Relaxed structures: Pm-3n V3Sb(110) on P6/mmm NbAu2(10-11)

2 cells of V3Sb(110) on 3 of NbAu2(10-11), with [1-1-1] along [1-10-1]; the film is strained by +0.7% and −0.6% in the plane and +0.0% along its normal. The learned potential PET-MAD placed the film on the substrate, for up to three pairs of terminations. DFT then relaxed up to 6 Å on each side of the interface, with the rest of the substrate held and the rest of the film rigid, and the same atoms of each slab alone.

The interface (36 Au, 18 Nb, 16 Sb and 48 V atoms), relaxed in r2SCAN+rVV10:
118
Lattice="6.9756 4.8674 0 -6.9756 4.8674 0 0 0 40.32" pbc="T T F"
Au -4.649 4.682 6.997
Au 0.001 4.682 6.997
Au 4.652 4.682 6.997
Au 0.001 1.139 7.531
Nb -2.327 2.896 7.549
Nb 2.324 2.896 7.549
Au -2.325 6.006 7.531
Au 2.326 6.006 7.531
Nb -0.002 7.763 7.549
Au -0.001 3.182 9.303
Au -2.327 8.049 9.303
Au 2.324 8.049 9.303
Nb -4.652 6.198 9.598
Nb -0.001 6.198 9.598
Nb 4.649 6.198 9.598
Au -2.327 4.349 9.968
Au 2.324 4.349 9.968
Au -0.001 9.217 9.968
Au 0 1.625 11.549
Au -2.325 6.493 11.549
Au 2.325 6.493 11.549
Nb -4.65 4.605 11.898
Nb 0 4.605 11.898
Nb 4.65 4.605 11.898
Au -2.325 2.727 12.275
Au 2.325 2.727 12.275
Au 0 7.594 12.275
Au 0 0.081 13.783
Au -2.325 4.949 13.783
Au 2.325 4.949 13.783
Nb 0.004 3.097 14.123
Nb 2.32 7.953 14.119
Nb -2.326 7.94 14.151
Au -4.646 6.038 14.555
Au -0.003 6.017 14.583
Au 4.649 5.978 14.606
Au -2.344 3.424 15.95
Au 2.279 3.36 16.1
Au 0.05 8.259 16.05
Nb 0.031 1.562 16.345
Nb 2.286 6.428 16.336
Nb -2.322 6.348 16.4
Au 4.641 4.262 16.923
Au -0.055 4.443 16.941
Au -4.606 4.565 16.88
Au -2.28 1.816 18.038
Au -0.284 6.769 18.385
Nb -6.877 4.93 18.508
Au 2.713 1.921 18.555
Nb 2.154 4.855 18.612
Nb -2.335 4.607 18.852
Au 2.271 7.687 19.036
Au 0.184 2.704 19.278
Au 4.572 4.575 19.763
V -0.106 5.067 20.409
V -2.257 6.861 20.415
V -2.234 2.497 20.486
V 0.079 8.436 20.498
V 2.283 3.401 21.068
V -4.683 5.773 21.075
V 2.294 5.866 21.277
V -4.496 3.432 21.511
V -0.285 2.147 21.983
V -2.002 4.601 21.954
V 4.998 4.496 22.228
V -0.409 6.965 22.215
Sb -6.377 4.598 22.995
Sb 0.591 4.553 22.991
Sb -3.019 6.972 22.974
Sb -2.816 2.101 23.06
V 1.411 2.146 23.812
V -3.781 4.548 23.834
V 3.205 4.551 23.832
V 1.507 7.001 23.855
V -1.131 0.899 24.72
V -1.125 3.36 24.731
V -1.174 5.795 24.707
V -1.187 8.198 24.693
V -5.502 4.563 25.582
V 1.467 4.565 25.581
V -3.792 7.001 25.575
V 3.18 7 25.591
Sb 0.586 2.13 26.427
Sb -2.901 4.564 26.428
Sb 4.075 4.564 26.428
Sb 0.586 6.998 26.427
V -2.022 2.131 27.295
V -0.291 4.564 27.294
V -2.022 6.999 27.295
V -0.291 9.431 27.294
V -4.646 3.349 28.16
V 2.329 3.349 28.16
V -4.647 5.782 28.159
V 2.329 5.782 28.159
V -0.304 2.132 29.025
V -2.014 4.565 29.03
V 4.962 4.565 29.03
V -0.304 6.999 29.025
Sb -2.905 2.132 29.863
Sb -6.389 4.565 29.862
Sb 0.587 4.565 29.862
Sb -2.905 6.999 29.863
V 1.51 2.132 30.78
V -3.83 4.566 30.777
V 3.146 4.566 30.777
V 1.51 7 30.78
V -1.161 0.913 31.558
V -1.159 3.349 31.558
V -1.161 5.781 31.558
V -1.159 8.216 31.558
V -5.548 4.566 32.436
V 1.427 4.566 32.436
V -3.75 6.997 32.436
V 3.226 6.997 32.436
Sb -2.894 4.563 33.349
Sb 4.082 4.563 33.349
Sb 0.571 2.131 33.352
Sb 0.571 6.999 33.352

The strained slab of Pm-3n V3Sb(110) alone (16 Sb and 48 V atoms), relaxed in r2SCAN+rVV10:
64
Lattice="6.9756 4.8674 0 -6.9756 4.8674 0 0 0 25.92" pbc="T T F"
V -2.147 2.125 6.523
V -0.144 4.556 6.519
V -2.148 6.982 6.523
V -0.153 9.425 6.53
V -4.638 3.346 7.418
V 2.326 3.354 7.426
V -4.64 5.781 7.418
V 2.324 5.776 7.426
V -0.338 2.121 7.888
V -1.977 4.566 7.87
V 5.001 4.565 7.899
V -0.338 7.004 7.89
Sb -2.852 2.134 9.066
Sb -6.434 4.563 9.069
Sb 0.526 4.563 9.07
Sb -2.853 6.996 9.066
V 1.494 2.131 9.848
V -3.807 4.564 9.847
V 3.164 4.564 9.846
V 1.494 6.995 9.848
V -1.158 0.914 10.757
V -1.163 3.345 10.763
V -1.164 5.782 10.761
V -1.158 8.213 10.758
V -5.485 4.564 11.61
V 1.489 4.564 11.608
V -3.81 6.998 11.606
V 3.166 6.997 11.606
Sb 0.584 2.13 12.45
Sb 0.584 6.997 12.45
Sb -2.903 4.564 12.451
Sb 4.073 4.564 12.451
V -2.025 2.131 13.318
V -0.293 4.564 13.316
V -2.025 6.998 13.318
V -0.293 9.431 13.316
V -4.649 3.348 14.183
V 2.327 3.348 14.183
V -4.649 5.782 14.182
V 2.327 5.782 14.182
V -0.307 2.131 15.048
V -0.307 6.998 15.048
V -2.016 4.564 15.052
V 4.959 4.564 15.052
Sb -2.907 2.131 15.886
Sb -6.391 4.565 15.884
Sb 0.584 4.565 15.884
Sb -2.907 6.999 15.886
V 1.507 2.132 16.803
V -3.832 4.566 16.799
V 3.143 4.566 16.799
V 1.507 6.999 16.803
V -1.163 0.913 17.581
V -1.162 3.348 17.58
V -1.163 5.78 17.581
V -1.162 8.216 17.58
V -5.551 4.565 18.459
V 1.425 4.565 18.459
V -3.752 6.997 18.459
V 3.223 6.997 18.459
Sb 0.568 2.131 19.374
Sb -2.896 4.563 19.372
Sb 4.08 4.563 19.372
Sb 0.568 6.998 19.374
